Relaxed structures from a DFT study of interstitial Cu at the 30° Shockley partial in Si (Fd-3m)

They can include metastable forms and reference structures, such as a clean host or a free molecule. Learned potentials proposed many of the starting structures, and made any amorphous part.

The defect in the dipole's cell (CuSi576, charge +1), relaxed in r2SCAN:
577
Lattice="20.5541 -18.8822 0.9265 19.5229 18.8822 -0.7957 0 0 15.3992" pbc="T T T"
Si 11.996 9.023 -0.324
Si 27.567 9.826 -0.266
Si 16.5 5.887 -0.152
Si 25.38 6.673 -0.177
Si 25.362 9.021 -0.185
Si 14.236 9.803 -0.206
Si 14.268 12.17 -0.19
Si 16.55 3.531 -0.086
Si 23.223 3.532 -0.074
Si 23.171 5.884 -0.126
Si 18.726 6.667 -0.124
Si 18.708 9.023 -0.139
Si 20.932 9.806 -0.135
Si 20.941 12.162 -0.106
Si 16.507 12.95 -0.118
Si 23.16 12.949 -0.132
Si 23.194 15.305 -0.065
Si 21.016 2.741 -0.047
Si 16.566 15.309 -0.046
Si 18.807 16.106 -0.018
Si 12.379 -0.411 0.14
Si 18.912 -0.398 0.082
Si 14.551 0.388 0.067
Si 21.116 0.387 0.061
Si 25.752 -2.742 0.25
Si 12.422 -2.779 0.266
Si 28.086 -6.662 0.4
Si 10.289 -6.035 0.435
Si 10.284 -3.727 0.436
Si 30.335 -3.452 0.429
Si 30.323 -5.844 0.494
Si 8.049 -6.725 0.555
Si 5.878 -2.774 0.671
Si 32.608 -2.724 0.821
Si 5.952 -0.393 0.849
Si 3.788 0.409 0.941
Si 39.556 -0.408 1.067
Si 37.366 0.399 1.119
Si 4.065 2.763 1.163
Si 6.333 3.529 1.243
Si 32.832 -0.376 1.276
Si 6.377 5.893 1.319
Si 33.135 3.619 1.431
Si 33.137 5.958 1.478
Si 8.626 6.645 1.517
Si 28.698 6.721 1.606
Si 28.688 9.059 1.631
Si 10.878 9.828 1.574
Si 9.186 -0.625 1.717
Si 10.95 2.693 1.68
Si 30.917 2.928 1.656
Si 13.137 5.878 1.679
Si 26.503 5.9 1.736
Si 15.359 9.028 1.735
Si 24.254 9.8 1.75
Si 13.174 3.515 1.761
Si 26.541 3.547 1.784
Si 19.842 5.881 1.81
Si 15.368 6.666 1.758
Si 22.059 6.664 1.8
Si 22.038 9.017 1.787
Si 17.591 9.807 1.783
Si 24.255 12.148 1.775
Si 17.611 12.167 1.811
Si 19.839 12.952 1.829
Si 28.802 -0.352 1.92
Si 24.474 0.394 1.939
Si 17.679 2.743 1.862
Si 24.344 2.747 1.851
Si 19.895 3.526 1.867
Si 19.889 15.309 1.901
Si 22.114 16.107 1.884
Si 15.595 -0.4 2.042
Si 22.27 -0.4 1.978
Si 11.246 0.367 2.037
Si 17.8 0.391 2.004
Si 17.969 -16.114 2.095
Si 20.194 -15.318 2.078
Si 20.175 -3.536 2.114
Si 15.724 -2.754 2.128
Si 22.392 -2.752 2.119
Si 20.241 -12.961 2.15
Si 15.827 -12.153 2.204
Si 22.472 -12.178 2.167
Si 15.823 -9.805 2.229
Si 22.487 -9.818 2.197
Si 18.04 -9.024 2.192
Si 24.72 -9.039 2.243
Si 18.015 -6.672 2.18
Si 24.707 -6.676 2.222
Si 13.571 -5.905 2.243
Si 20.233 -5.89 2.17
Si 13.526 -3.552 2.192
Si 26.871 -3.524 2.232
Si 30.879 0.647 2.206
Si 11.388 -9.064 2.348
Si 26.941 -5.89 2.299
Si 9.17 -2.884 2.328
Si 29.101 -2.704 2.264
Si 29.2 -9.855 2.4
Si 11.376 -6.726 2.371
Si 31.465 -6.673 2.439
Si 6.943 -5.956 2.5
Si 6.961 -3.618 2.546
Si 33.711 -5.921 2.654
Si 33.765 -3.558 2.721
Si 7.257 0.365 2.698
Si 36.025 -2.774 2.815
Si 2.718 -0.407 2.86
Si 0.528 0.399 2.912
Si 36.294 -0.417 3.037
Si 34.132 0.397 3.124
Si 7.478 2.705 3.151
Si 34.21 2.774 3.308
Cu 30.955 -1.473 3.381
Si 32.03 6.719 3.425
Si 9.748 3.432 3.536
Si 29.775 3.729 3.544
Si 9.753 5.823 3.477
Si 29.787 6.038 3.543
Si 11.995 9.026 3.531
Si 11.989 6.645 3.577
Si 14.233 9.81 3.649
Si 27.582 9.811 3.584
Si 14.317 2.735 3.728
Si 27.641 2.776 3.713
Si 16.495 5.883 3.699
Si 23.181 5.883 3.722
Si 18.721 6.664 3.727
Si 25.391 6.676 3.671
Si 18.708 9.022 3.71
Si 25.368 9.025 3.664
Si 20.931 9.807 3.715
Si 14.259 12.179 3.673
Si 20.947 12.164 3.742
Si 16.5 12.952 3.739
Si 23.169 12.951 3.716
Si 27.694 0.409 3.845
Si 21.024 2.742 3.801
Si 16.543 3.525 3.767
Si 23.231 3.53 3.776
Si 16.552 15.311 3.818
Si 23.216 15.308 3.78
Si 18.791 16.107 3.84
Si 18.954 -0.396 3.919
Si 25.52 -0.393 3.915
Si 14.438 0.385 3.949
Si 21.158 0.389 3.899
Si 21.277 -16.115 3.996
Si 16.894 -15.309 4.045
Si 23.52 -15.322 4.022
Si 19.055 -2.75 4.028
Si 12.225 -0.429 4.047
Si 16.921 -12.953 4.111
Si 23.576 -12.962 4.095
Si 19.141 -12.17 4.085
Si 19.146 -9.813 4.114
Si 21.37 -9.033 4.118
Si 21.349 -6.676 4.104
Si 16.903 -5.892 4.106
Si 23.575 -5.898 4.133
Si 16.847 -3.539 4.053
Si 23.517 -3.542 4.069
Si 12.415 -2.775 4.123
Si 25.733 -2.739 4.123
Si 25.819 -12.189 4.161
Si 12.51 -9.831 4.245
Si 25.842 -9.822 4.183
Si 14.715 -9.027 4.164
Si 14.693 -6.679 4.156
Si 28.084 -9.047 4.299
Si 28.084 -6.666 4.252
Si 10.245 -5.915 4.293
Si 30.342 -5.898 4.333
Si 10.225 -3.554 4.3
Si 8.046 -6.725 4.407
Si 30.314 -3.519 4.353
Si 5.919 -2.792 4.513
Si 6.133 -0.43 4.636
Si 32.672 -2.747 4.654
Si 3.926 0.391 4.745
Si 30.939 0.607 4.763
Si 33.019 -0.386 5.041
Si 39.495 -0.407 4.957
Si 37.302 0.4 5.022
Si 4.084 2.755 5.002
Si 6.347 3.518 5.077
Si 6.385 5.887 5.16
Si 33.138 3.61 5.254
Si 33.139 5.951 5.326
Si 30.927 2.888 5.364
Si 8.631 6.643 5.363
Si 10.876 9.834 5.429
Si 10.922 2.679 5.545
Si 13.127 5.867 5.533
Si 28.694 6.724 5.509
Si 28.688 9.061 5.505
Si 13.158 3.499 5.616
Si 26.535 3.551 5.641
Si 26.497 5.903 5.594
Si 15.361 6.659 5.608
Si 22.061 6.664 5.646
Si 15.358 9.022 5.584
Si 22.038 9.016 5.635
Si 17.591 9.803 5.632
Si 24.253 9.798 5.599
Si 24.251 12.146 5.629
Si 28.972 -0.362 5.709
Si 17.683 2.745 5.708
Si 24.339 2.748 5.711
Si 19.899 3.527 5.715
Si 19.845 5.881 5.657
Si 17.614 12.162 5.659
Si 19.843 12.951 5.675
Si 19.897 15.308 5.744
Si 22.125 16.107 5.723
Si 15.631 -0.401 5.846
Si 17.827 0.392 5.824
Si 24.439 0.395 5.837
Si 20.186 -15.317 5.936
Si 22.243 -0.402 5.856
Si 17.958 -16.114 5.957
Si 20.237 -12.96 6.004
Si 22.467 -12.174 6.021
Si 22.486 -9.815 6.047
Si 18.039 -9.026 6.044
Si 18.012 -6.673 6.034
Si 20.23 -5.892 6.023
Si 13.533 -3.556 6.041
Si 20.171 -3.538 5.967
Si 15.73 -2.755 5.97
Si 22.386 -2.754 5.975
Si 11.089 0.348 5.987
Si 15.828 -12.156 6.05
Si 15.822 -9.806 6.08
Si 24.72 -9.036 6.096
Si 24.712 -6.674 6.072
Si 13.576 -5.908 6.085
Si 26.901 -3.518 6.079
Si 11.388 -9.066 6.174
Si 11.379 -6.73 6.172
Si 26.947 -5.885 6.152
Si 29.132 -2.694 6.175
Si 29.201 -9.856 6.252
Si 31.45 -6.664 6.324
Si 9.144 -2.874 6.306
Si 6.937 -5.959 6.354
Si 6.944 -3.622 6.425
Si 33.694 -5.898 6.515
Si 33.74 -3.528 6.633
Si 36.003 -2.761 6.678
Si 2.779 -0.405 6.656
Si 0.587 0.399 6.722
Si 7.091 0.393 6.651
Si 36.168 -0.398 6.939
Si 9.141 -0.622 6.961
Si 7.448 2.723 7.021
Si 33.966 0.427 7.069
Si 34.163 2.788 7.171
Si 9.746 5.828 7.331
Si 32.031 6.718 7.273
Si 9.732 3.44 7.393
Si 29.846 3.543 7.384
Si 29.832 5.907 7.384
Si 11.984 6.647 7.428
Si 11.994 9.027 7.381
Si 27.567 9.825 7.435
Si 16.5 5.887 7.548
Si 25.381 6.672 7.524
Si 25.362 9.021 7.515
Si 14.234 9.809 7.494
Si 14.262 12.178 7.518
Si 27.835 0.421 7.647
Si 14.331 2.735 7.574
Si 27.654 2.767 7.557
Si 16.55 3.531 7.614
Si 23.223 3.532 7.629
Si 23.171 5.884 7.574
Si 18.725 6.667 7.576
Si 18.708 9.023 7.561
Si 20.931 9.806 7.565
Si 20.941 12.162 7.594
Si 23.16 12.949 7.568
Si 16.505 12.951 7.583
Si 23.195 15.305 7.634
Si 25.625 -0.397 7.735
Si 21.016 2.74 7.653
Si 16.563 15.31 7.661
Si 18.805 16.107 7.683
Si 21.291 -16.115 7.84
Si 12.379 -0.411 7.84
Si 18.912 -0.398 7.781
Si 14.551 0.388 7.767
Si 21.116 0.387 7.761
Si 16.866 -15.314 7.9
Si 23.531 -15.324 7.862
Si 23.582 -12.965 7.939
Si 19.133 -12.173 7.937
Si 16.839 -3.538 7.905
Si 23.523 -3.538 7.917
Si 19.046 -2.751 7.88
Si 16.911 -12.957 7.964
Si 25.824 -12.195 8.005
Si 19.145 -9.816 7.965
Si 25.844 -9.826 8.031
Si 14.708 -9.032 8.015
Si 21.37 -9.033 7.969
Si 14.682 -6.683 8.008
Si 21.353 -6.676 7.953
Si 16.893 -5.891 7.957
Si 23.579 -5.895 7.982
Si 12.422 -2.779 7.965
Si 25.747 -2.746 7.964
Si 12.494 -9.818 8.094
Si 28.083 -9.045 8.149
Si 28.086 -6.664 8.106
Si 10.289 -6.035 8.135
Si 10.284 -3.726 8.136
Si 30.32 -5.842 8.206
Si 30.326 -3.452 8.165
Si 8.049 -6.725 8.255
Si 5.878 -2.774 8.371
Si 32.592 -2.711 8.542
Si 5.952 -0.393 8.549
Si 3.788 0.409 8.641
Si 39.558 -0.408 8.769
Si 37.37 0.399 8.825
Si 4.065 2.764 8.863
Si 6.333 3.529 8.943
Si 32.82 -0.372 8.99
Si 6.377 5.893 9.019
Si 33.115 3.612 9.136
Si 33.135 5.95 9.18
Si 8.626 6.645 9.218
Si 28.7 6.717 9.308
Si 28.689 9.056 9.33
Si 10.876 9.836 9.278
Si 9.186 -0.625 9.416
Si 10.95 2.693 9.38
Si 30.908 2.876 9.353
Si 13.137 5.878 9.379
Si 26.504 5.898 9.436
Si 15.359 9.03 9.434
Si 24.254 9.8 9.449
Si 13.173 3.515 9.46
Si 26.544 3.545 9.489
Si 19.842 5.881 9.51
Si 15.367 6.667 9.456
Si 22.059 6.665 9.5
Si 22.039 9.017 9.487
Si 17.591 9.808 9.482
Si 24.255 12.149 9.474
Si 17.61 12.167 9.511
Si 19.839 12.952 9.528
Si 28.83 -0.379 9.646
Si 24.472 0.392 9.642
Si 17.679 2.743 9.562
Si 24.347 2.746 9.552
Si 19.895 3.526 9.567
Si 19.889 15.309 9.6
Si 22.115 16.107 9.583
Si 15.595 -0.401 9.741
Si 22.268 -0.401 9.678
Si 11.246 0.367 9.736
Si 17.8 0.391 9.703
Si 17.967 -16.114 9.797
Si 20.193 -15.318 9.778
Si 20.174 -3.536 9.814
Si 15.724 -2.754 9.828
Si 22.39 -2.753 9.821
Si 20.241 -12.961 9.851
Si 15.823 -12.155 9.905
Si 22.471 -12.179 9.867
Si 15.822 -9.807 9.929
Si 22.486 -9.82 9.896
Si 18.038 -9.025 9.892
Si 24.718 -9.042 9.944
Si 18.015 -6.673 9.879
Si 24.706 -6.68 9.923
Si 13.571 -5.905 9.942
Si 20.232 -5.891 9.87
Si 13.526 -3.553 9.892
Si 26.897 -3.529 9.925
Si 11.388 -9.064 10.048
Si 26.937 -5.892 10.002
Si 9.17 -2.884 10.027
Si 29.119 -2.704 10.011
Si 30.888 0.617 9.963
Si 29.201 -9.854 10.102
Si 11.376 -6.726 10.071
Si 31.453 -6.664 10.162
Si 6.943 -5.957 10.2
Si 6.962 -3.618 10.246
Si 33.701 -5.907 10.359
Si 33.749 -3.543 10.439
Si 7.257 0.365 10.397
Si 36.016 -2.773 10.517
Si 2.72 -0.407 10.56
Si 0.53 0.399 10.613
Si 36.293 -0.419 10.738
Si 34.13 0.385 10.833
Si 7.478 2.705 10.851
Si 34.202 2.766 11.008
Si 32.028 6.719 11.124
Si 9.748 3.432 11.236
Si 29.79 3.72 11.242
Si 9.753 5.823 11.177
Si 29.788 6.028 11.243
Si 11.994 9.027 11.23
Si 11.988 6.646 11.277
Si 14.232 9.811 11.348
Si 27.583 9.809 11.284
Si 14.317 2.735 11.427
Si 27.652 2.771 11.413
Si 16.495 5.883 11.397
Si 23.181 5.883 11.422
Si 18.721 6.665 11.426
Si 25.391 6.676 11.369
Si 18.708 9.022 11.409
Si 25.368 9.026 11.363
Si 20.931 9.807 11.414
Si 14.257 12.18 11.37
Si 20.947 12.164 11.441
Si 16.498 12.953 11.439
Si 23.169 12.951 11.415
Si 27.691 0.403 11.537
Si 21.025 2.742 11.5
Si 16.543 3.525 11.465
Si 23.232 3.53 11.475
Si 16.552 15.312 11.515
Si 23.216 15.308 11.479
Si 18.791 16.106 11.539
Si 18.953 -0.396 11.619
Si 25.52 -0.399 11.613
Si 14.438 0.385 11.648
Si 21.156 0.39 11.598
Si 21.277 -16.115 11.696
Si 16.886 -15.312 11.745
Si 23.519 -15.322 11.721
Si 19.054 -2.75 11.728
Si 12.226 -0.429 11.746
Si 16.919 -12.956 11.811
Si 23.576 -12.963 11.795
Si 19.139 -12.171 11.784
Si 19.145 -9.815 11.814
Si 21.369 -9.034 11.818
Si 21.348 -6.677 11.803
Si 16.903 -5.892 11.805
Si 23.574 -5.899 11.832
Si 16.847 -3.539 11.753
Si 23.52 -3.543 11.767
Si 12.415 -2.775 11.823
Si 25.739 -2.746 11.81
Si 25.818 -12.189 11.861
Si 12.509 -9.832 11.944
Si 25.843 -9.822 11.882
Si 14.714 -9.027 11.864
Si 14.693 -6.679 11.855
Si 28.083 -9.043 11.999
Si 28.091 -6.663 11.951
Si 10.245 -5.915 11.992
Si 30.33 -5.844 12.045
Si 10.225 -3.554 11.999
Si 30.345 -3.456 11.988
Si 8.047 -6.726 12.107
Si 5.919 -2.792 12.213
Si 6.133 -0.43 12.336
Si 32.629 -2.735 12.356
Si 3.926 0.391 12.445
Si 30.935 0.613 12.417
Si 32.984 -0.406 12.724
Si 39.496 -0.408 12.657
Si 37.304 0.397 12.721
Si 4.084 2.755 12.702
Si 6.347 3.519 12.776
Si 6.385 5.887 12.859
Si 33.134 3.617 12.952
Si 33.142 5.953 13.023
Si 30.936 2.865 13.069
Si 8.631 6.644 13.063
Si 10.875 9.837 13.126
Si 10.922 2.679 13.244
Si 13.128 5.866 13.231
Si 28.696 6.723 13.206
Si 28.689 9.06 13.205
Si 13.158 3.499 13.315
Si 26.538 3.553 13.333
Si 26.498 5.904 13.292
Si 15.362 6.658 13.307
Si 22.061 6.664 13.345
Si 15.359 9.02 13.281
Si 22.038 9.016 13.335
Si 17.591 9.803 13.331
Si 24.253 9.798 13.298
Si 24.251 12.146 13.329
Si 28.987 -0.36 13.383
Si 17.683 2.745 13.408
Si 24.342 2.747 13.409
Si 19.898 3.528 13.414
Si 19.844 5.882 13.356
Si 17.615 12.162 13.356
Si 19.844 12.951 13.374
Si 19.898 15.308 13.442
Si 22.125 16.107 13.423
Si 15.631 -0.401 13.546
Si 17.827 0.393 13.524
Si 24.435 0.394 13.529
Si 20.185 -15.318 13.635
Si 22.241 -0.402 13.555
Si 17.957 -16.116 13.654
Si 20.237 -12.96 13.703
Si 15.828 -12.152 13.749
Si 22.467 -12.174 13.72
Si 22.486 -9.815 13.747
Si 18.039 -9.024 13.743
Si 18.013 -6.672 13.733
Si 20.23 -5.891 13.722
Si 13.533 -3.556 13.741
Si 20.172 -3.537 13.666
Si 15.73 -2.754 13.67
Si 22.388 -2.754 13.672
Si 11.089 0.347 13.687
Si 15.824 -9.804 13.779
Si 24.72 -9.035 13.795
Si 24.713 -6.672 13.771
Si 13.576 -5.908 13.785
Si 26.947 -5.881 13.845
Si 26.914 -3.514 13.766
Si 29.149 -2.691 13.829
Si 29.202 -9.855 13.95
Si 11.388 -9.066 13.873
Si 11.379 -6.729 13.872
Si 31.449 -6.662 14.008
Si 9.143 -2.874 14.005
Si 6.937 -5.96 14.054
Si 6.943 -3.623 14.124
Si 33.694 -5.904 14.215
Si 33.74 -3.536 14.292
Si 36 -2.767 14.374
Si 2.78 -0.406 14.356
Si 0.588 0.399 14.421
Si 7.091 0.393 14.351
Si 36.161 -0.404 14.633
Si 9.142 -0.622 14.661
Si 33.956 0.422 14.727
Si 7.448 2.723 14.721
Si 34.163 2.784 14.86
Si 9.746 5.828 15.03
Si 32.032 6.72 14.969
Si 9.732 3.44 15.092
Si 29.849 3.546 15.07
Si 29.833 5.91 15.087
Si 11.985 6.644 15.126
Si 27.828 0.43 15.3
Si 14.331 2.735 15.273
Si 27.655 2.774 15.253
Si 25.623 -0.393 15.428
Si 21.292 -16.115 15.538
Si 16.867 -15.316 15.598
Si 23.532 -15.324 15.561
Si 23.582 -12.964 15.638
Si 19.134 -12.173 15.636
Si 16.839 -3.537 15.604
Si 23.526 -3.537 15.615
Si 19.047 -2.751 15.579
Si 16.911 -12.958 15.662
Si 25.824 -12.195 15.705
Si 19.146 -9.816 15.664
Si 25.844 -9.825 15.729
Si 14.708 -9.031 15.714
Si 21.37 -9.032 15.668
Si 14.682 -6.682 15.708
Si 21.353 -6.675 15.652
Si 16.893 -5.891 15.657
Si 23.58 -5.894 15.679
Si 12.494 -9.816 15.794
Si 28.083 -9.043 15.847
